Relaxed structures: CrRh on amorphous Al2O3

The learned potential PET-MAD made the oxide and the electrode by melting and quenching. DFT then relaxed the atoms toward forces of 0.1 eV/Å.

A periodic stack of oxide and electrode (Al58Cr48O87Rh47), relaxed in r2SCAN:
240
Lattice="10.5 0 0 0 10.5 0 0 0 26.8124" pbc="T T T"
O 7.456 8.612 0.046
O 9.981 10.267 0.046
Al 9.882 3.47 0.46
O 6.868 6.04 0.637
O 1.793 6.121 0.554
Al 0.159 6.523 0.749
O 1.156 3.325 1.141
O 4.301 1.671 1.177
O 8.99 2.044 1.189
O 3.941 4.683 1.201
O 6.395 3.508 1.328
Al 7.189 1.878 1.359
O 9.807 5.082 1.408
O 2.687 9.732 1.375
O 6.537 0.235 1.52
Al 9.82 0.526 1.657
Al 4.794 10.418 1.697
Al 7.184 9.103 1.78
Al 4.74 3.271 1.927
O 0.213 7.91 1.941
Al 2.678 5.671 1.955
O 5.378 8.693 2.063
O 0.778 1.143 2.37
Al 6.877 6.095 2.413
Al 1.794 8.537 2.425
O 8.834 9.787 2.508
O 2.98 7.301 2.711
O 7.735 7.614 2.687
Al 1.199 3.008 2.901
Al 2.368 0.541 2.963
Al 9.478 4.869 3.144
O 7.294 1.96 3.239
O 7.744 4.773 3.214
Al 9.373 8.093 3.212
O 4.134 0.187 3.32
O 5.376 6.173 3.338
Al 4.586 7.745 3.348
O 1.974 4.791 3.35
O 5.136 3.517 3.611
O 2.558 2.17 3.665
O 10.201 3.422 3.824
O 1.553 9.651 3.822
O 9.798 6.389 3.856
Al 6.906 3.503 4.151
Al 7.85 1.073 4.651
Al 4.722 4.93 4.667
O 9.598 0.796 4.93
O 9.857 8.535 4.919
O 4.67 8.65 4.893
Al 4.763 10.425 4.953
Al 2.195 5.213 5.135
O 3.613 6.326 5.192
Al 0.304 9.985 5.177
O 6.392 0.446 5.449
Al 2.75 2.339 5.448
O 8.073 2.748 5.432
Al 9.966 2.535 5.523
O 6.278 4.69 5.46
O 3.41 3.96 5.555
Al 9.969 6.849 5.556
O 3.487 0.758 5.893
O 1.128 2.559 5.946
O 0.904 5.963 5.979
Al 4.225 7.577 6.295
O 8.506 6.476 6.411
Al 6.932 5.725 6.726
O 1.073 10.124 6.71
O 5.747 7.036 6.952
O 3.331 8.671 7.35
Cr 7.671 2.498 7.374
Al 2.685 10.411 7.386
Cr 6.49 1.114 7.457
Rh 5.549 3.89 7.861
Rh 0.754 5.71 8.15
Rh 9.874 3.389 8.25
Cr 8.812 6.357 8.327
Rh 5.488 9.129 8.511
Rh 0.054 9.769 8.618
Rh 8.61 0.832 8.864
Rh 4.346 1.016 8.936
Rh 3.495 5.629 8.881
Cr 6.04 6.646 8.948
Cr 7.925 4.62 9.058
Cr 7.796 8.825 9.087
Cr 2.912 8.166 9.239
Cr 10.293 7.713 9.511
Cr 3.993 3.254 9.581
Rh 6.439 2.517 9.82
Cr 6.502 0.094 10.084
Rh 1.878 1.225 10.217
Cr 5.668 4.923 10.217
Cr 10.432 2.501 10.338
Cr 1.643 6.578 10.303
Rh 10.093 5.112 10.363
Rh 1.925 4.037 10.479
Rh 8.1 6.759 10.752
Cr 6.172 8.222 10.774
Rh 1.26 9.155 10.918
Rh 3.976 9.634 10.949
Rh 4.045 6.87 11.034
Rh 8.947 9.332 11.175
Cr 4.29 1.699 11.345
Rh 8.305 1.47 11.356
Rh 7.857 4.125 11.556
Rh 4.118 4.276 11.979
Cr 10.391 7.165 11.984
Cr 0.05 0.787 12.074
Cr 6.183 2.565 12.43
Rh 6.168 6.061 12.411
Rh 6.384 10.357 12.409
Cr 2.293 0.242 12.635
Cr 2.368 2.418 12.623
Rh 0.173 3.706 12.598
Cr 2.047 5.594 12.578
Cr 2.433 7.807 12.618
Cr 7.562 8.176 12.909
Rh 8.664 5.905 13.284
Rh 4.867 8.249 13.314
Cr 4.415 0.607 13.51
Cr 8.511 2.389 13.544
Rh 0.329 9.121 13.452
Cr 8.656 0.149 13.575
Cr 4.481 2.869 13.942
Cr 0.348 6.229 14.078
Cr 0.476 1.61 14.234
Rh 4.336 5.563 14.302
Rh 6.835 4.185 14.441
Cr 6.597 1.495 14.579
Rh 2.745 9.395 14.698
Rh 1.843 4.146 14.807
Cr 6.575 6.777 14.825
Cr 2.546 6.951 14.854
Rh 8.839 8.194 14.947
Rh 9.693 3.783 15.096
Rh 6.538 9.518 15.056
Cr 2.617 1.718 15.156
Cr 10.031 10.252 15.647
Cr 4.493 0.406 15.751
Cr 8.707 1.496 15.814
Cr 4.745 7.94 15.794
Cr 0.629 8.08 15.937
Rh 8.67 5.897 16.062
Rh 4.892 3.195 16.222
Cr 1.654 0.197 16.506
Cr 5.659 5.429 16.526
Cr 0.807 5.869 16.508
Cr 0.315 2.126 16.612
Cr 3.12 5.505 16.68
Cr 7.561 3.681 16.858
Rh 6.552 1.319 17.065
Rh 6.95 7.58 17.182
Cr 2.736 8.368 17.219
Rh 8.453 9.779 17.328
Rh 2.143 3.512 17.425
Rh 5.268 9.544 17.643
Rh 3.527 1.338 17.696
Rh 9.782 4.39 17.836
Cr 0.324 9.292 17.905
Rh 9.563 7.263 18.049
Rh 8.999 1.852 18.149
Cr 7.292 5.398 18.164
Rh 4.58 6.905 18.162
Rh 1.696 6.714 18.557
Cr 3.074 9.601 18.671
Rh 1.022 0.833 18.766
Al 3.431 5.05 19.444
O 2.736 3.463 19.673
O 7.158 5.133 20.055
Al 8.896 4.331 20.169
O 9.157 8.025 20.313
O 3.605 8.851 20.386
O 8.303 2.545 20.467
O 6.644 10.083 20.492
O 0.062 3.533 20.749
O 1.326 7.019 20.745
Al 7.657 8.648 20.841
Al 7.18 1.25 20.983
O 4.196 5.437 21.013
Al 5.893 5.914 21.011
O 0.782 1.214 21.063
Al 1.793 2.976 21.057
Al 5.108 9.355 21.13
O 6.067 7.728 21.181
Al 10.198 7.096 21.372
Al 9.718 1.981 21.469
O 9.422 5.52 21.536
Al 2.57 7.953 21.509
O 5.771 1.937 21.576
O 8.593 0.622 22.026
O 2.85 1.843 22.198
O 1.825 4.4 22.317
O 1.703 9.252 22.318
Al 1.718 0.51 22.376
Al 0.041 4.455 22.489
O 7.855 8.604 22.634
O 4.587 10.018 22.644
Al 4.512 2.122 22.691
Al 3.32 5.215 22.825
O 6.346 5.787 22.775
O 3.338 7.1 22.85
O 9.984 2.833 23.001
O 4.526 3.865 23.105
O 10.47 7.417 23.214
Al 6.683 7.456 23.319
Al 8.419 10.109 23.466
Al 6.071 4.342 23.768
O 0.85 0.323 23.919
O 7.375 3.191 23.911
Al 0.826 8.937 23.863
O 9.863 4.974 24.142
O 5.059 1.525 24.32
Al 5.197 10.064 24.277
O 6.931 10.4 24.339
O 5.399 8.189 24.397
Al 9.174 3.29 24.532
Al 9.431 6.611 24.495
O 9.565 9.285 24.568
O 3.176 5.566 24.665
Al 3.631 7.325 24.686
O 8.868 1.384 24.833
Al 7.066 1.628 24.757
O 7.643 6.911 24.774
O 2.263 8.626 25.125
Al 0.016 0.905 25.405
O 5.719 4.614 25.501
O 0.224 2.782 25.733
O 3.461 3.14 25.985
O 4.359 10.351 26.015
Al 4.668 1.745 26.117
Al 4.021 5.015 26.128
Al 6.363 7.267 26.148
O 1.764 0.891 26.234
O 8.534 3.952 26.187
O 9.895 7.246 26.152
Al 9.091 8.867 26.214
O 4.573 6.866 26.257
O 6.467 1.893 26.377
Al 2.667 9.901 26.355
Al 1.868 2.632 26.483
Al 6.951 4.41 26.735

A periodic stack of oxide and electrode (Al58Cr48O87Rh47), relaxed in r2SCAN:
240
Lattice="10.5 0 0 0 10.5 0 0 0 27.6273" pbc="T T T"
Al 0.607 0.433 0.23
O 7.025 8.661 0.223
O 3.548 4.379 0.27
Al 8.838 8.839 0.256
O 6.212 3.599 0.413
Al 2.944 6.153 0.441
O 9.024 4.945 0.503
O 4.235 1.464 0.574
Al 6.008 1.86 0.624
O 6.374 6.051 0.624
Al 2.997 2.728 0.72
Al 3.812 10.218 0.887
O 2.02 10.005 0.997
Al 7.376 4.731 1.227
O 1.276 6.209 1.194
Al 1.333 8.187 1.268
Al 5.88 7.683 1.377
O 10.069 8.501 1.556
Al 10.26 5.493 1.662
O 4.16 6.902 1.669
O 10.424 1.202 1.779
O 5.127 9.54 1.889
O 6.398 1.505 2.318
O 2.521 2.668 2.436
Al 0.744 2.484 2.697
O 0.342 4.204 2.71
O 9.189 6.394 2.718
O 8.231 9.857 2.662
O 6.852 7.66 2.835
O 7.503 4.261 2.903
O 2.098 8.053 2.913
Al 6.473 10.254 2.912
Al 8.753 8.146 3.082
Al 9.482 0.553 3.313
Al 3.443 6.873 3.283
O 2.814 5.259 3.607
Al 6.83 2.775 3.707
Al 3.225 3.542 3.898
O 0.274 1.604 4.123
O 8.165 1.56 4.126
Al 8.236 5.59 4.084
O 4.896 2.942 4.192
Al 0.963 5.072 4.328
O 10.26 9.477 4.31
Al 1.221 8.45 4.366
O 6.16 9.605 4.522
O 4.455 7.475 4.616
Al 6.361 7.679 4.621
O 8.377 7.508 4.757
O 9.722 4.962 4.918
O 6.568 5.851 4.905
O 1.741 3.551 5.028
O 1.106 6.791 5.048
O 7.294 3.429 5.456
O 2.349 9.191 5.487
Al 0.772 2.159 5.707
Al 4.849 2.309 5.931
O 3.302 1.536 6.01
Al 8.068 1.845 5.952
Al 3.692 8.153 6.05
O 6.232 1.242 6.239
Al 10.081 9.874 6.173
O 8.498 0.099 6.344
Al 6.555 4.789 6.348
Al 6.219 9.953 6.288
O 0.875 0.553 6.478
O 9.727 2.748 6.459
O 6.714 8.197 6.488
Al 9.546 4.511 6.629
Al 8.352 7.451 6.591
Al 2.667 0.066 6.691
O 4.955 3.925 6.694
O 10.043 8.171 6.784
O 8.199 5.663 6.929
Al 1 6.982 6.921
O 4.465 9.531 6.887
O 2.779 7.128 7.127
O 0.407 5.36 7.392
Rh 8.514 0.244 8.548
Cr 4.838 4.109 8.527
Rh 6.67 8.053 8.892
Rh 7.176 2.572 9.018
Rh 7.031 5.309 8.954
Cr 3.151 7.584 8.99
Cr 4.233 9.08 8.989
Rh 2.003 0.026 9.13
Cr 0.718 5.483 9.279
Rh 10.067 2.477 9.459
Rh 0.526 8.01 9.492
Rh 2.741 4.472 9.648
Rh 6.156 0.23 9.815
Cr 4.726 2.449 9.777
Cr 10.328 0.035 9.949
Rh 4.87 6.158 9.934
Cr 8.55 3.981 10.427
Rh 9.108 6.29 10.416
Rh 8.407 9.03 10.499
Rh 1.982 2.097 10.626
Cr 6.112 4.009 10.846
Rh 3.815 0.31 10.937
Cr 8.186 1.05 10.861
Cr 2.258 8.85 10.923
Cr 6.734 7.331 11.095
Rh 0.537 4.214 11.309
Cr 2.563 6.368 11.266
Rh 4.497 8.23 11.655
Cr 10.41 1.597 11.751
Cr 0.485 6.866 11.792
Rh 3.754 3.632 11.926
Cr 5.702 1.669 11.986
Rh 0.068 9.337 12.044
Rh 6.799 9.974 12.352
Rh 8.155 2.864 12.464
Rh 7.446 5.496 12.457
Cr 4.718 5.861 12.568
Cr 8.815 7.699 12.707
Cr 8.921 0.387 13.12
Rh 2.122 0.499 13.066
Cr 5.887 3.706 13.247
Cr 1.859 2.883 13.26
Cr 1.998 5.558 13.292
Rh 2.167 8.226 13.321
Cr 4.406 10.069 13.311
Rh 9.944 5.054 13.479
Rh 6.378 7.675 13.523
Cr 6.5 1.498 14.011
Cr 4.072 1.924 14.035
Cr 10.018 2.259 14.117
Cr 0.06 7.308 14.339
Cr 3.749 4.646 14.357
Rh 0.371 9.853 14.583
Cr 6.097 5.496 14.721
Cr 8.207 6.338 14.744
Rh 4.123 7.356 14.77
Rh 8.349 8.873 14.857
Rh 8.149 3.7 14.974
Cr 1.036 3.902 15.06
Cr 3.032 9.84 15.206
Rh 5.797 9.8 15.257
Rh 8.291 0.873 15.598
Rh 1.618 1.536 15.58
Rh 5.671 3.195 15.695
Rh 2.063 6.019 15.81
Rh 9.898 5.441 16.221
Cr 3.067 3.543 16.322
Cr 6.337 7.546 16.305
Rh 4.157 1.204 16.421
Cr 1.421 8.389 16.351
Cr 9.728 7.977 16.515
Cr 9.997 2.425 16.611
Rh 4.613 5.53 16.743
Cr 10.387 0.136 16.804
Rh 7.203 5.212 17.004
Cr 7.634 2.812 17.172
Cr 3.612 7.638 17.235
Cr 6.413 0.918 17.419
Rh 7.73 9.337 17.53
Cr 4.897 9.396 17.493
Cr 1.077 3.989 17.598
Rh 2.239 10.42 17.695
Rh 0.912 6.611 18.121
Cr 5.377 3.22 18.23
Cr 2.935 2.373 18.306
Rh 8.669 6.888 18.256
Cr 5.977 7.449 18.334
Rh 9.215 3.987 18.44
Rh 8.737 1.089 18.477
Cr 0.88 1.907 18.613
Rh 10.418 9.105 18.581
Rh 3.045 4.724 18.654
Cr 2.575 8.388 18.775
Rh 4.545 0.707 19.091
Cr 6.425 2.446 19.486
Al 10.326 6.37 20.358
O 0.647 2.155 20.455
O 6.052 7.031 20.541
O 3.144 8.203 20.53
Al 9.567 1.383 20.747
O 1.016 5.054 20.828
O 8.818 5.935 21.086
O 10.488 8.118 21.236
O 5.902 2.803 21.32
Al 4.489 7.332 21.266
O 4.001 5.562 21.523
Al 1.694 8.479 21.537
Al 7.374 6.611 21.641
Al 0.462 3.497 21.735
Al 5.267 4.369 21.878
O 9.34 0.173 22.086
O 9.36 2.621 22.128
Al 2.249 5.179 22.223
O 2.259 3.29 22.292
Al 9.396 8.938 22.365
O 2.042 7.019 22.46
O 7.766 8.193 22.517
O 4.895 8.668 22.555
O 2.029 9.794 22.626
O 6.823 0.471 22.831
O 6.59 5.326 22.759
Al 5.723 1.894 22.92
Al 8.388 1.487 23.176
O 0.5 4.714 23.153
Al 6.494 9.255 23.228
O 4.656 3.408 23.31
Al 3.603 9.675 23.332
O 4.135 0.911 23.399
Al 2.899 2.246 23.537
O 7.146 2.704 23.847
O 10.164 9.044 23.973
O 3.097 5.5 24.07
Al 2.296 7.015 24.146
Al 7.115 4.423 24.268
O 1.314 1.616 24.363
Al 0.269 0.178 24.472
Al 10.421 5.287 24.61
O 9.124 0.942 24.745
Al 4.167 4.349 24.727
O 3.196 8.439 24.689
O 6.343 9.189 24.945
O 8.663 4.958 25.047
O 0.775 6.813 25.002
O 3.105 3.059 25.245
O 5.738 4.626 25.498
Al 0.05 8.349 25.586
Al 1.47 2.738 25.77
O 0.402 4.14 25.944
O 0.818 9.963 26.043
Al 8.396 1.085 26.386
Al 3.615 8.088 26.352
Al 9.233 4.152 26.585
O 9.364 7.793 26.638
Al 6.191 9.604 26.584
O 4.192 6.435 26.668
O 6.684 0.792 26.94
O 8.618 2.652 26.914
O 4.467 9.443 27.014
Al 5.282 5.036 27.241
O 9.303 0 27.431
O 1.572 2.034 27.399
O 2.254 7.778 27.385

A periodic stack of oxide and electrode (Al58Cr48O87Rh47), relaxed in r2SCAN:
240
Lattice="10.5 0 0 0 10.5 0 0 0 27.4912" pbc="T T T"
O 4.601 2.154 0.065
O 6.809 3.773 0.156
O 10.231 7.141 0.164
O 5.982 10.143 0.272
Al 5.119 3.84 0.432
Al 5.845 8.438 0.452
O 0.455 1.42 0.624
Al 0.637 3.188 0.825
O 7.58 7.953 0.836
Al 2.457 5.107 0.927
Al 5.75 1.096 1.099
O 0.59 9.304 1.225
O 4.342 8.208 1.306
Al 7.915 3.33 1.412
O 2.246 3.444 1.61
O 7.438 1.588 1.732
O 9.66 3.678 1.663
O 1.743 6.363 1.923
Al 0.379 7.585 1.919
Al 0.881 0.349 2.027
O 4.813 3.921 2.212
O 4.798 1.28 2.611
O 9.335 6.696 2.616
Al 7.75 7.543 2.636
Al 3.431 2.619 2.686
O 7.605 4.487 2.699
O 6.12 6.764 2.651
O 2.389 0.841 2.757
Al 8.206 0.493 2.923
Al 4.549 7.614 2.896
Al 5.963 5.012 3.036
O 9.986 0.512 3.074
Al 9.39 4.932 3.222
O 7.682 9.292 3.185
Al 3.824 0.14 3.572
O 3.687 6.314 3.695
O 0.65 4.84 3.762
Al 1.853 6.242 3.803
O 0.966 7.843 3.783
O 4.447 9.021 4.017
O 2.97 3.19 4.344
O 8.078 1.093 4.568
O 5.838 5.091 4.747
O 7.675 7.281 4.825
Al 10.074 0.71 4.877
Al 1.346 3.761 5.036
O 8.729 4.664 4.978
Al 7.786 9.011 5
O 0.063 2.409 5.066
O 3.839 0.804 5.176
Al 0.457 8.632 5.305
O 9.408 9.527 5.383
O 1.187 10.294 5.381
Al 4.194 5.723 5.46
Al 7.345 5.675 5.505
O 2.305 5.704 5.557
Al 3.973 2.566 5.782
Al 4.905 8.934 5.832
O 6.496 9.889 5.895
Al 7.083 1.241 6.028
Al 9.46 3.446 6.092
O 4.966 7.198 6.163
O 5.709 2.291 6.325
Al 2.553 0.304 6.432
O 4.24 4.243 6.508
O 0.444 4.343 6.536
O 0.547 7.506 6.602
O 2.573 2.08 6.816
O 8.338 2.279 6.801
O 3.574 9.405 6.889
Al 1.209 5.91 7.032
O 7.013 5.084 7.159
Al 5.72 3.795 7.424
Rh 0.404 0.02 8.097
Rh 5.76 6.714 8.21
Cr 2.093 2.218 8.589
Rh 0.308 8.02 8.746
Cr 3.752 8.741 8.703
Rh 8.372 2.633 8.932
Cr 7.567 5.138 9.176
Rh 9.955 5.475 9.162
Cr 0.021 1.781 9.465
Cr 1.839 6.236 9.624
Rh 8.092 10.133 9.587
Cr 2.181 0.444 9.784
Rh 5.244 4.071 9.815
Cr 3.93 6.542 9.79
Rh 8.278 7.471 9.81
Cr 6.008 8.416 9.876
Rh 1.559 3.953 10.034
Rh 6.194 1.619 10.103
Cr 4.381 10.364 10.064
Cr 2.213 8.6 10.189
Rh 3.6 2.281 10.649
Rh 0.096 10.082 10.727
Cr 9.568 3.768 10.833
Cr 6.189 6.118 10.84
Cr 7.253 3.761 11.1
Cr 8.523 1.4 11.173
Rh 0.028 7.327 11.277
Cr 3.53 4.787 11.429
Cr 4.426 8.452 11.414
Cr 8.83 5.766 11.564
Cr 6.56 10.135 11.574
Rh 0.728 2.03 11.802
Cr 8.685 9.051 11.877
Rh 2.469 6.851 11.98
Rh 2.586 10.266 12.138
Cr 4.836 0.818 12.307
Cr 6.874 7.787 12.32
Rh 0.607 4.787 12.472
Cr 7.008 1.947 12.691
Cr 5.138 3.706 12.83
Cr 9.117 3.25 12.985
Rh 2.999 2.233 13.209
Rh 7.244 5.366 13.239
Rh 4.797 6.549 13.16
Rh 0.37 9.04 13.242
Rh 9.377 0.791 13.446
Cr 7.42 9.837 13.634
Cr 5.092 9.221 13.724
Rh 2.9 4.786 13.821
Cr 9.072 7.211 13.752
Cr 3.03 8.441 13.817
Cr 1.377 0.485 14.233
Rh 1.138 6.776 14.201
Rh 0.645 2.917 14.468
Rh 5.497 1.31 14.621
Cr 9.716 5.067 14.611
Cr 3.385 0.176 14.827
Rh 7.046 3.343 14.752
Rh 6.765 7.679 14.889
Cr 7.811 1.126 15.347
Rh 5.343 5.151 15.333
Rh 9.139 9.141 15.363
Cr 3.326 6.568 15.574
Rh 3.216 2.914 15.68
Cr 1.588 8.89 15.712
Cr 7.926 5.588 15.81
Cr 6.541 9.896 16.045
Rh 10.347 0.866 16.079
Rh 1.406 4.983 16.063
Rh 9.075 3.122 16.245
Rh 4.322 8.666 16.219
Rh 10.145 6.964 16.345
Cr 2.159 0.902 16.747
Cr 5.301 2.968 16.749
Rh 4.609 0.642 17.081
Cr 0.968 2.872 17.074
Cr 8.077 7.924 17.302
Cr 6.876 4.357 17.407
Rh 6.008 6.694 17.362
Cr 2.073 7.087 17.418
Rh 3.927 4.992 17.491
Rh 7.097 1.926 17.726
Cr 0.136 9.169 17.716
Rh 8.499 10.331 17.706
Cr 10.007 4.844 17.884
Rh 2.487 9.536 18.14
Rh 3.079 2.545 18.282
Rh 6.04 9.239 18.284
Cr 3.949 7.303 18.424
Rh 0.515 1.021 18.621
Cr 9.282 3.06 18.617
Rh 1.604 4.888 18.666
Rh 8.224 5.946 18.817
Cr 10.444 7.475 18.978
Cr 8.636 8.494 19.355
Al 7.369 3.811 20.339
O 3.822 7.494 20.345
O 8.898 2.869 20.518
O 5.514 9.988 20.492
O 1.838 4.878 20.74
O 0.941 7.54 20.692
Al 2.397 6.519 20.756
O 6.026 2.611 20.944
O 0.918 2.054 21.244
Al 8.677 6.434 21.226
Al 4.293 8.984 21.203
Al 6.268 0.822 21.326
O 8.258 8.209 21.345
Al 1.062 9.155 21.323
O 2.694 9.926 21.275
O 10.247 10.324 21.427
Al 9.648 1.641 21.557
O 3.324 2.493 21.632
Al 1.81 3.502 21.707
O 7.569 5.083 21.703
O 7.971 0.683 21.769
Al 2.308 1.044 21.843
Al 4.856 3.215 22.2
Al 8.748 9.66 22.175
O 4.934 4.977 22.373
O 2.547 6.522 22.603
O 9.748 6.386 22.748
O 5.474 0.524 22.949
O 4.61 8.339 22.852
O 0.926 8.659 23.071
Al 6.669 4.908 23.203
Al 4.291 6.478 23.241
Al 0.934 6.918 23.235
O 9.751 2.303 23.322
O 6.647 3.088 23.344
O 1.659 0.722 23.474
O 1.66 3.652 23.499
O 9.153 9.777 23.895
O 4.4 2.929 23.991
O 6.122 6.408 23.977
Al 8.245 2.79 24.083
Al 4.924 9.571 24.235
Al 0.465 9.974 24.227
Al 5.691 1.698 24.295
Al 0.944 2.132 24.352
O 8.283 4.564 24.415
Al 9.243 6.007 24.431
Al 3.073 3.866 24.609
O 3.671 5.566 24.813
O 0.454 6.226 24.893
O 6.637 9.182 24.866
O 7.437 1.436 25.002
Al 6.691 7.45 25.223
Al 8.067 10.276 25.231
O 4.616 0.596 25.25
O 3.886 8.447 25.316
O 0.109 0.976 25.422
O 8.401 7.149 25.566
O 2.377 2.585 25.674
O 0.893 9.08 25.724
Al 4.018 6.574 26.269
Al 2.531 8.869 26.346
Al 3.469 1.315 26.388
Al 0.841 6.316 26.605
O 5.68 7.17 26.63
O 9.013 9.772 26.677
O 2.4 7.116 26.85
Al 0.369 10.474 26.906
O 2.473 0.008 27.005
Al 8.856 8.055 27.117
O 1.073 4.683 27.289
O 3.973 5.117 27.457

A periodic stack of oxide and electrode (Al58Cr48O87Rh47), relaxed in r2SCAN:
240
Lattice="10.5 0 0 0 10.5 0 0 0 27.8153" pbc="T T T"
O 8.072 9.228 0.123
Al 3.747 1.026 0.236
Al 9.263 5.033 0.394
O 5.694 7.338 0.395
O 7.373 1.371 0.523
O 4.673 2.52 0.451
Al 2.049 5.17 0.562
O 5.064 10.23 0.551
O 8.829 3.329 0.667
Al 4.431 8.579 0.663
Al 6.825 10.247 0.814
Al 9.854 9.271 0.89
O 8.171 6.14 1.007
O 1.247 9.227 1.036
Al 6.359 2.866 1.075
O 0.361 4.912 1.085
O 2.314 6.827 1.104
O 9.941 0.555 1.151
Al 1.293 0.434 1.539
Al 6.575 6.21 1.534
Al 8.88 1.898 1.693
O 5.676 4.646 1.706
O 2.907 1.127 2.114
O 2.458 4.292 2.161
O 3.895 8.731 2.353
O 9.462 8.631 2.457
O 6.711 9.602 2.516
Al 4.144 4.611 2.648
O 7.271 2.345 2.712
O 10.404 2.488 2.741
Al 0.679 4.118 2.708
Al 2.736 7.407 2.703
O 6.766 7.015 3.114
O 4.017 6.261 3.28
Al 7.898 8.43 3.253
Al 5.113 9.601 3.427
O 0.819 10.455 3.397
Al 3.517 1.879 3.581
O 1.333 7.485 3.732
O 4.948 0.824 3.846
O 4.415 3.427 3.911
Al 0.109 8.863 3.911
Al 0.561 1.526 4.111
Al 6.611 1.56 4.184
O 0.135 4.703 4.245
Al 5.389 6.893 4.262
O 2.063 2.422 4.553
O 8.906 8.318 4.707
O 5.168 8.508 4.746
O 7.58 0.292 4.829
O 5.781 5.549 5.293
O 10.107 1.304 5.508
Al 1.227 6.997 5.497
O 6.403 2.624 5.569
Al 5.114 3.856 5.61
O 0.926 8.759 5.745
Al 2.114 3.862 5.838
Al 9.888 4.792 5.84
O 2.285 5.642 5.775
Al 8.667 0.42 6.126
O 10.131 6.51 6.234
Al 8.929 7.868 6.41
O 8.267 4.449 6.466
O 3.662 3.473 6.569
O 0.527 3.634 6.664
Al 6.902 5.601 6.72
O 9.267 9.507 7.013
O 7.441 7.206 7.112
Al 10.408 2.067 7.174
Al 7.225 2.928 7.197
O 8.628 1.803 7.342
O 5.919 4.276 7.341
Al 0.624 9.493 7.353
O 0.906 0.731 7.657
Rh 3.128 6.304 7.807
Rh 5.373 10.184 8.26
Cr 4.323 3.711 8.476
Rh 3.028 9.093 8.752
Cr 6.51 7.758 8.931
Rh 5.929 2.171 9.312
Cr 4.893 6.98 9.433
Cr 1.448 0.588 9.511
Cr 3.592 1.027 9.499
Cr 1.887 6.99 9.473
Rh 0.323 8.588 9.603
Rh 1.909 3.073 9.812
Rh 8.729 6.459 9.801
Rh 6.128 4.859 9.926
Rh 8.446 1.875 10.033
Cr 3.38 4.933 10.012
Cr 6.668 10.243 10.045
Rh 8.442 8.977 10.627
Rh 0.658 5.366 10.906
Cr 10.342 2.828 11.014
Rh 4.723 8.793 10.95
Cr 2.286 9.507 11.038
Cr 4.22 3.226 11.092
Cr 8.716 4.403 11.113
Cr 6.821 7.054 11.284
Rh 5.088 0.88 11.443
Rh 10.33 0.35 11.477
Rh 2.879 6.84 11.618
Rh 2.375 1.434 11.742
Rh 6.684 2.984 11.8
Cr 7.865 0.796 12.144
Cr 5.168 5.689 12.053
Rh 0.586 8.269 12.242
Cr 2.413 4.104 12.374
Rh 9.011 6.697 12.395
Cr 6.45 9.511 12.55
Cr 9.827 4.393 13.045
Cr 4.867 7.688 13.168
Rh 8.8 9.267 13.186
Cr 3.97 10.245 13.212
Rh 0.398 2.287 13.328
Cr 1.03 6.142 13.267
Rh 7.363 4.917 13.465
Rh 4.841 3.661 13.574
Rh 1.504 10.4 13.661
Cr 5.594 1.278 13.92
Rh 8.119 2.449 13.927
Cr 6.979 7.319 13.894
Rh 2.621 8.147 13.908
Cr 3.181 5.573 13.974
Cr 2.918 2.083 14.055
Cr 7.584 0.168 14.794
Cr 9.785 0.623 14.776
Rh 0.094 8.541 14.867
Rh 1.424 4.063 14.979
Rh 5.436 5.745 15.048
Rh 9.625 6.035 14.951
Rh 5.606 9.316 15.009
Cr 3.533 0.319 15.424
Cr 6.465 3.459 15.534
Cr 9.586 3.446 15.655
Cr 1.571 6.705 15.682
Rh 8.146 8.355 15.67
Cr 3.878 2.962 15.937
Rh 1.333 1.508 15.99
Rh 3.909 7.596 16.095
Rh 5.73 1.26 16.437
Cr 8.31 1.606 16.474
Rh 7.77 5.391 16.637
Rh 1.926 9.324 16.566
Rh 3.138 5.127 16.683
Cr 9.871 10.134 16.944
Cr 6.22 7.413 17.007
Cr 10.295 7.507 17.093
Rh 0.423 5.03 17.347
Cr 5.426 4.839 17.389
Cr 4.706 9.489 17.385
Cr 7.34 10.156 17.433
Cr 2.016 3.079 17.659
Cr 3.48 1.343 17.772
Cr 2.102 7.131 17.947
Rh 9.965 2.565 17.98
Rh 7.071 3.086 18.086
Rh 8.405 8.089 18.329
Rh 1.167 0.552 18.505
Cr 4.347 6.957 18.487
Cr 8.928 4.694 18.559
Cr 4.596 2.934 18.666
Cr 8.821 0.297 18.824
Cr 0.647 8.655 18.795
Cr 5.974 8.627 18.882
Rh 5.806 0.712 19.046
Rh 6.762 5.991 19.02
Rh 3.221 9.336 19.073
Rh 3.277 5.084 19.247
Al 0.553 4.195 19.991
Al 9.382 6.976 20.204
O 9.566 5.21 20.292
O 0.44 7.838 20.525
O 4.126 3.275 20.567
O 1.814 5.124 20.805
O 9.209 0.209 20.902
O 0.635 2.644 20.974
Al 2.495 2.41 21.114
O 2.658 0.693 21.267
O 6.55 5.297 21.433
Al 9.692 1.782 21.64
Al 4.957 4.45 21.684
O 8.483 7.607 21.667
O 8.459 2.951 21.836
Al 8.987 9.326 21.999
Al 1.251 7.989 22.062
O 2.888 8.62 22.213
O 4.026 5.834 22.394
Al 7.167 6.693 22.412
Al 7.421 4.064 22.488
Al 2.352 5.18 22.498
O 2.527 3.418 22.625
Al 3.371 10.429 22.618
O 5.822 3.354 22.93
O 0.055 9.04 22.885
O 1.334 6.524 23.053
Al 4.15 7.583 23.1
O 5.965 7.762 23.066
O 7.823 9.779 23.241
O 9.814 1.395 23.429
O 3.758 1.448 23.556
O 7.846 5.463 23.577
O 4.464 9.577 23.75
Al 6.232 9.424 24.043
Al 5.323 2.05 24.125
Al 2.885 3 24.321
Al 8.41 0.647 24.443
O 10.315 4.497 24.43
O 6.567 0.86 24.531
Al 10.307 2.717 24.581
O 2.518 4.866 24.574
Al 0.067 8.888 24.646
Al 0.954 5.884 24.737
O 3.553 7.437 24.774
O 10.087 7.124 24.868
Al 8.836 5.791 25.035
O 1.456 2.169 25.102
O 4.431 3.057 25.309
O 1.521 9.629 25.307
O 9.161 9.718 25.386
O 8.878 2.137 25.557
Al 3.882 9.133 25.56
O 5.738 8.742 25.715
Al 3.344 5.933 25.819
O 7.748 7.052 25.913
Al 1.967 0.692 26.027
O 5.12 5.676 26.076
O 3.702 0.365 26.201
O 1.637 6.417 26.425
Al 6.056 7.116 26.402
O 8.941 4.761 26.487
Al 8.712 8.397 26.53
Al 8.194 3.131 26.82
Al 4.836 3.879 26.843
O 6.567 3.6 27.169
O 3.301 8.422 27.159
O 3.255 4.644 27.253
O 10.246 8.097 27.355
Al 1.575 7.922 27.6
O 1.905 1.108 27.737
